Relaxed crystal structures

NaSr6Ni3O12 (R32), relaxed in r2SCAN+U:
{"group": "R32", "cell": {"a": 9.482, "c": 11.019}, "sites": [["Sr", "9d", 0.367, 0, 0], ["Sr", "9e", 0.6398, 0, 0.5], ["Ni", "3a", 0, 0, 0], ["Na", "3b", 0, 0, 0.5], ["Ni", "6c", 0, 0, 0.2459], ["O", "18f", 0.167, 0.0226, 0.864], ["O", "18f", 0.8285, 0.9795, 0.6549]]}

NaSr6Ni3O12 (C2), relaxed in r2SCAN+U:
{"group": "C2", "cell": {"a": 9.14, "b": 9.496, "c": 6.575, "beta": 93.22}, "sites": [["Na", "2a", 0, 0, 0], ["Sr", "2a", 0, 0.3586, 0], ["Sr", "2b", 0, 0.1327, 0.5], ["Sr", "4c", 0.1807, 0.8222, 0.6412], ["Sr", "4c", 0.185, 0.6844, 0.1316], ["Ni", "2b", 0, 0.5065, 0.5], ["Ni", "4c", 0.2461, 0.5001, 0.7445], ["O", "4c", 0.0589, 0.5906, 0.7748], ["O", "4c", 0.0796, 0.9038, 0.3056], ["O", "4c", 0.1237, 0.3466, 0.649], ["O", "4c", 0.1451, 0.1615, 0.1751], ["O", "4c", 0.2176, 0.564, 0.4673], ["O", "4c", 0.2416, 0.9349, 0.9844]]}

Ba2Ni2TeIO12 (P312), relaxed in r2SCAN+U:
{"group": "P312", "cell": {"a": 5.077, "c": 11.682}, "sites": [["Ba", "2g", 0, 0, 0.2493], ["Ni", "1c", "1/3", "2/3", 0], ["Te", "1e", "2/3", "1/3", 0], ["Ni", "1d", "1/3", "2/3", 0.5], ["I", "1f", "2/3", "1/3", 0.5], ["O", "6l", 0.0072, 0.3864, 0.0916], ["O", "6l", 0.9893, 0.3749, 0.5925]]}

Ba2Ni2TeIO12 (C2), relaxed in r2SCAN+U:
{"group": "C2", "cell": {"a": 5.138, "b": 8.789, "c": 11.649, "beta": 90.54}, "sites": [["Ba", "4c", 0.0023, 0, 0.2488], ["Ni", "2a", 0, 0.6674, 0], ["Ni", "2b", 0, 0.6731, 0.5], ["Te", "2a", 0, 0.333, 0], ["I", "2b", 0, 0.3324, 0.5], ["O", "4c", 0.1165, 0.4932, 0.593], ["O", "4c", 0.1184, 0.5039, 0.0916], ["O", "4c", 0.1767, 0.1948, 0.5949], ["O", "4c", 0.1903, 0.8069, 0.0918], ["O", "4c", 0.2001, 0.1901, 0.0918], ["O", "4c", 0.2011, 0.81, 0.5937]]}

NaCa6Ni3O12 (C2), relaxed in r2SCAN+U:
{"group": "C2", "cell": {"a": 8.823, "b": 9.027, "c": 6.295, "beta": 91.77}, "sites": [["Na", "2a", 0, -0.0011, 0], ["Ca", "2a", 0, 0.3604, 0], ["Ca", "2b", 0, 0.1308, 0.5], ["Ca", "4c", 0.1828, 0.8207, 0.6382], ["Ca", "4c", 0.1862, 0.6846, 0.1302], ["Ni", "2b", 0, 0.5072, 0.5], ["Ni", "4c", 0.2468, 0.4997, 0.745], ["O", "4c", 0.0571, 0.5985, 0.7801], ["O", "4c", 0.0772, 0.8953, 0.3104], ["O", "4c", 0.1211, 0.3393, 0.6546], ["O", "4c", 0.1425, 0.1683, 0.1793], ["O", "4c", 0.2247, 0.5634, 0.4574], ["O", "4c", 0.2469, 0.9341, 0.9745]]}

NaCa6Ni3O12 (C2), relaxed in r2SCANh:
{"group": "C2", "cell": {"a": 8.795, "b": 9.009, "c": 6.279, "beta": 91.88}, "sites": [["Na", "2a", 0, -0.001, 0], ["Ca", "2a", 0, 0.36, 0], ["Ca", "2b", 0, 0.1313, 0.5], ["Ca", "4c", 0.1826, 0.821, 0.6387], ["Ca", "4c", 0.186, 0.6845, 0.1305], ["Ni", "2b", 0, 0.5071, 0.5], ["Ni", "4c", 0.2466, 0.4997, 0.7449], ["O", "4c", 0.0573, 0.5979, 0.7793], ["O", "4c", 0.0779, 0.896, 0.3102], ["O", "4c", 0.1212, 0.34, 0.6542], ["O", "4c", 0.143, 0.1677, 0.1796], ["O", "4c", 0.224, 0.5633, 0.4582], ["O", "4c", 0.2469, 0.9344, 0.9758]]}

NaCa2Ni2O6 (C2/c), relaxed in r2SCAN+U:
{"group": "C2/c", "cell": {"a": 8.622, "b": 9.016, "c": 6.264, "beta": 94.4}, "sites": [["Na", "4e", 0, 0.881, 0.25], ["Ca", "8f", 0.1864, 0.5669, 0.3813], ["Ni", "4e", 0, 0.24, 0.25], ["Ni", "4d", 0.25, 0.25, 0.5], ["O", "8f", 0.0663, 0.3538, 0.5378], ["O", "8f", 0.1267, 0.0894, 0.4091], ["O", "8f", 0.2165, 0.3132, 0.2152]]}

NaSr2Ni2O6 (C2/c), relaxed in r2SCAN+U:
{"group": "C2/c", "cell": {"a": 8.651, "b": 9.472, "c": 6.555, "beta": 95.23}, "sites": [["Na", "4e", 0, 0.8814, 0.25], ["Sr", "8f", 0.192, 0.568, 0.384], ["Ni", "4e", 0, 0.2453, 0.25], ["Ni", "4d", 0.25, 0.25, 0.5], ["O", "8f", 0.0659, 0.3484, 0.5322], ["O", "8f", 0.1201, 0.0993, 0.4082], ["O", "8f", 0.2187, 0.3139, 0.2267]]}

Sr2NiO4 (R32), relaxed in r2SCAN+U:
{"group": "R32", "cell": {"a": 9.377, "c": 11.219}, "sites": [["Sr", "9d", 0.3644, 0, 0], ["Sr", "9e", 0.6477, 0, 0.5], ["Ni", "3a", 0, 0, 0], ["Ni", "6c", 0, 0, 0.2419], ["O", "18f", 0.1677, 0.0208, 0.8634], ["O", "18f", 0.8302, 0.9839, 0.6602]]}

Na2SrNi2O6 (C2/c), relaxed in r2SCAN+U:
{"group": "C2/c", "cell": {"a": 8.898, "b": 9.401, "c": 6.204, "beta": 96.4}, "sites": [["Sr", "4e", 0, 0.8811, 0.25], ["Na", "8f", 0.1754, 0.5601, 0.3795], ["Ni", "4e", 0, 0.2574, 0.25], ["Ni", "4d", 0.25, 0.25, 0.5], ["O", "8f", 0.068, 0.3435, 0.528], ["O", "8f", 0.127, 0.0971, 0.4055], ["O", "8f", 0.2169, 0.3093, 0.2135]]}

NaSr5Ni5O15 (C2), relaxed in r2SCAN+U:
{"group": "C2", "cell": {"a": 9.932, "b": 9.359, "c": 6.837, "beta": 93.78}, "sites": [["Na", "2b", 0, 0.1449, 0.5], ["Sr", "2a", 0, 0.3305, 0], ["Sr", "4c", 0.1656, 0.8363, 0.3358], ["Sr", "4c", 0.8216, 0.6786, 0.1452], ["Ni", "2b", 0, 0.4859, 0.5], ["Ni", "4c", 0.0955, 0.0022, 0.9016], ["Ni", "4c", 0.293, -0.0004, 0.708], ["O", "2a", 0, 0.8492, 0], ["O", "4c", 0.9241, 0.0774, 0.8503], ["O", "4c", 0.8132, 0.1553, 0.1973], ["O", "4c", 0.8846, 0.9181, 0.3399], ["O", "4c", 0.7328, 0.9298, 0.032], ["O", "4c", 0.6128, 0.8433, 0.3698], ["O", "4c", 0.5433, 0.0823, 0.2324], ["O", "4c", 0.6876, 0.0663, 0.5394]]}

NaSr5Ni5O15 (P1), relaxed in r2SCAN+U:
{"group": "P1", "cell": {"a": 6.865, "b": 6.781, "c": 6.87, "alpha": 92.79, "beta": 92.58, "gamma": 86.37}, "sites": [["Na", "1a", 0.8551, 0.1421, 0.4943], ["Sr", "1a", 0.667, 0.3305, 0.0071], ["Sr", "1a", 0.3299, 0.0027, 0.3337], ["Sr", "1a", 1.0107, 0.6758, 0.6639], ["Sr", "1a", 0.1542, 0.502, 0.1492], ["Sr", "1a", 0.5021, 0.8549, 0.864], ["Ni", "1a", 0.5364, 0.4845, 0.5439], ["Ni", "1a", 0.092, 0.0988, 0.9016], ["Ni", "1a", 0.905, 0.9064, 0.1008], ["Ni", "1a", 0.2934, 0.2882, 0.7066], ["Ni", "1a", 0.6966, 0.7067, 0.2831], ["O", "1a", 0.1486, 0.8492, -0.0031], ["O", "1a", 0.8467, 0.002, 0.8522], ["O", "1a", 0.9997, 0.1562, 0.1498], ["O", "1a", 0.6637, 0.9726, 0.1997], ["O", "1a", 0.0361, 0.3467, 0.8021], ["O", "1a", 0.9661, 0.8, 0.3426], ["O", "1a", 0.1947, 0.0325, 0.6598], ["O", "1a", 0.8105, 0.6608, 0.035], ["O", "1a", 0.3366, 0.1935, 0.9668], ["O", "1a", 0.7364, 0.4514, 0.368], ["O", "1a", 0.5428, 0.2224, 0.628], ["O", "1a", 0.4608, 0.6536, 0.176], ["O", "1a", 0.3872, 0.5309, 0.7676], ["O", "1a", 0.5933, 0.7496, 0.5257], ["O", "1a", 0.2509, 0.3821, 0.4626]]}

NaCa5Ni4O12 (C2), relaxed in r2SCAN+U:
{"group": "C2", "cell": {"a": 8.682, "b": 9.058, "c": 6.251, "beta": 93.46}, "sites": [["Na", "2b", 0, 0.1366, 0.5], ["Ca", "2a", 0, 0.3616, 0], ["Ca", "4c", 0.1869, 0.8186, 0.6295], ["Ca", "4c", 0.1897, 0.6854, 0.1297], ["Ni", "2b", 0, 0.5148, 0.5], ["Ni", "2a", 0, 0.0021, 0], ["Ni", "4c", 0.2481, 0.4982, 0.7515], ["O", "4c", 0.062, 0.6033, 0.7824], ["O", "4c", 0.1255, 0.3366, 0.6752], ["O", "4c", 0.2124, 0.5529, 0.4619], ["O", "4c", 0.0716, 0.8918, 0.2864], ["O", "4c", 0.1319, 0.1639, 0.1702], ["O", "4c", 0.2334, 0.9423, 0.9614]]}

KSr2Ni2O6 (C2/c), relaxed in r2SCAN+U:
{"group": "C2/c", "cell": {"a": 9.005, "b": 9.593, "c": 6.568, "beta": 97.17}, "sites": [["K", "4e", 0, 0.8793, 0.25], ["Sr", "8f", 0.1875, 0.5675, 0.3833], ["Ni", "4e", 0, 0.2435, 0.25], ["Ni", "4d", 0.25, 0.25, 0.5], ["O", "8f", 0.0706, 0.3488, 0.5293], ["O", "8f", 0.1295, 0.1007, 0.4013], ["O", "8f", 0.2091, 0.3128, 0.2243]]}

KSr2Ni2O6 (P-1), relaxed in r2SCAN+U:
{"group": "P-1", "cell": {"a": 6.466, "b": 6.591, "c": 6.74, "alpha": 93.05, "beta": 95.2, "gamma": 94.59}, "sites": [["K", "2i", 0.1207, 0.8784, 0.2627], ["Sr", "2i", 0.6059, 0.7518, 0.3966], ["Sr", "2i", 0.2494, 0.3687, 0.1086], ["Ni", "2i", 0.7746, 0.2438, 0.2049], ["Ni", "1g", 0, 0.5, 0.5], ["Ni", "1d", 0.5, 0, 0], ["O", "2i", 0.7247, 0.4488, 0.574], ["O", "2i", 0.5939, 0.2741, 0.969], ["O", "2i", 0.0009, 0.2288, 0.3945], ["O", "2i", 0.7726, 0.9703, 0.0971], ["O", "2i", 0.8739, 0.5225, 0.2351], ["O", "2i", 0.4824, 0.1026, 0.269]]}

KSr2Ni2O6 (C2/c), relaxed in r2SCANh:
{"group": "C2/c", "cell": {"a": 8.977, "b": 9.569, "c": 6.547, "beta": 97.34}, "sites": [["K", "4e", 0, 0.8794, 0.25], ["Sr", "8f", 0.1877, 0.5675, 0.3835], ["Ni", "4e", 0, 0.2435, 0.25], ["Ni", "4d", 0.25, 0.25, 0.5], ["O", "8f", 0.0712, 0.3482, 0.5287], ["O", "8f", 0.1296, 0.1015, 0.4015], ["O", "8f", 0.2088, 0.3126, 0.2253]]}

KSr2Ni2O6 (P-1), relaxed in r2SCANh:
{"group": "P-1", "cell": {"a": 6.442, "b": 6.571, "c": 6.725, "alpha": 93.15, "beta": 95.4, "gamma": 94.76}, "sites": [["K", "2i", 0.1207, 0.8785, 0.2629], ["Sr", "2i", 0.6062, 0.7513, 0.3971], ["Sr", "2i", 0.2495, 0.3688, 0.1076], ["Ni", "2i", 0.7754, 0.2438, 0.2045], ["Ni", "1g", 0, 0.5, 0.5], ["Ni", "1d", 0.5, 0, 0], ["O", "2i", 0.726, 0.4489, 0.5747], ["O", "2i", 0.5944, 0.2732, 0.9695], ["O", "2i", -0.0005, 0.2293, 0.3946], ["O", "2i", 0.7721, 0.9714, 0.0973], ["O", "2i", 0.8724, 0.5213, 0.2364], ["O", "2i", 0.4837, 0.1027, 0.2676]]}

KSr2Ni2O6 (C2), relaxed in r2SCAN+U:
{"group": "C2", "cell": {"a": 8.91, "b": 9.668, "c": 6.573, "beta": 96.22}, "sites": [["Sr", "2b", 0, 0.131, 0.5], ["Sr", "2a", 0, 0.3669, 0], ["K", "4c", 0.1807, 0.8166, 0.6282], ["Sr", "4c", 0.1848, 0.6857, 0.1355], ["Ni", "2b", 0, 0.5056, 0.5], ["Ni", "2a", 0, 0.9953, 0], ["Ni", "4c", 0.247, 0.502, 0.754], ["O", "4c", 0.0588, 0.5867, 0.7842], ["O", "4c", 0.1226, 0.3486, 0.6629], ["O", "4c", 0.2164, 0.5621, 0.4774], ["O", "4c", 0.0676, 0.9157, 0.2657], ["O", "4c", 0.1264, 0.1508, 0.1496], ["O", "4c", 0.2253, 0.9429, 0.9746]]}

KSr2Ni2O6 (I4/mmm), relaxed in r2SCAN+U:
{"group": "I4/mmm", "cell": {"a": 3.756, "c": 21.22}, "sites": [["K", "2b", 0, 0, 0.5], ["Sr", "4e", 0, 0, 0.3162], ["Ni", "4e", 0, 0, 0.1089], ["O", "8g", 0, 0.5, 0.096], ["O", "4e", 0, 0, 0.1987]]}

KSr2Ni2O6 (P1), relaxed in r2SCAN+U:
{"group": "P1", "cell": {"a": 6.53, "b": 6.599, "c": 6.665, "alpha": 93.29, "beta": 95.91, "gamma": 94.54}, "sites": [["K", "1a", 0, 0, 0], ["K", "1a", 0.1305, 0.499, 0.8733], ["Sr", "1a", 0.3712, 0.2592, 0.3781], ["Sr", "1a", 0.4963, 0.7527, 0.2297], ["Sr", "1a", 0.6494, 0.6296, 0.7397], ["Sr", "1a", 0.8756, 0.1297, 0.5202], ["Ni", "1a", 0.0036, 0.6375, 0.3707], ["Ni", "1a", 0.2773, 0.8761, 0.6102], ["Ni", "1a", 0.4776, 0.1359, 0.9164], ["Ni", "1a", 0.7506, 0.3785, 0.1328], ["O", "1a", 0.0244, 0.3548, 0.241], ["O", "1a", 0.169, 0.909, 0.3447], ["O", "1a", 0.2588, 0.1496, 0.7077], ["O", "1a", 0.2951, 0.6036, 0.5216], ["O", "1a", 0.3885, 0.8574, 0.8816], ["O", "1a", 0.475, 0.4069, 0.0378], ["O", "1a", 0.5462, 0.9485, 0.5511], ["O", "1a", 0.6461, 0.1076, 0.1606], ["O", "1a", 0.72, 0.4655, 0.4058], ["O", "1a", 0.7614, 0.2868, 0.857], ["O", "1a", 0.8379, 0.6509, 0.1066], ["O", "1a", 0.9923, 0.7856, 0.6359]]}
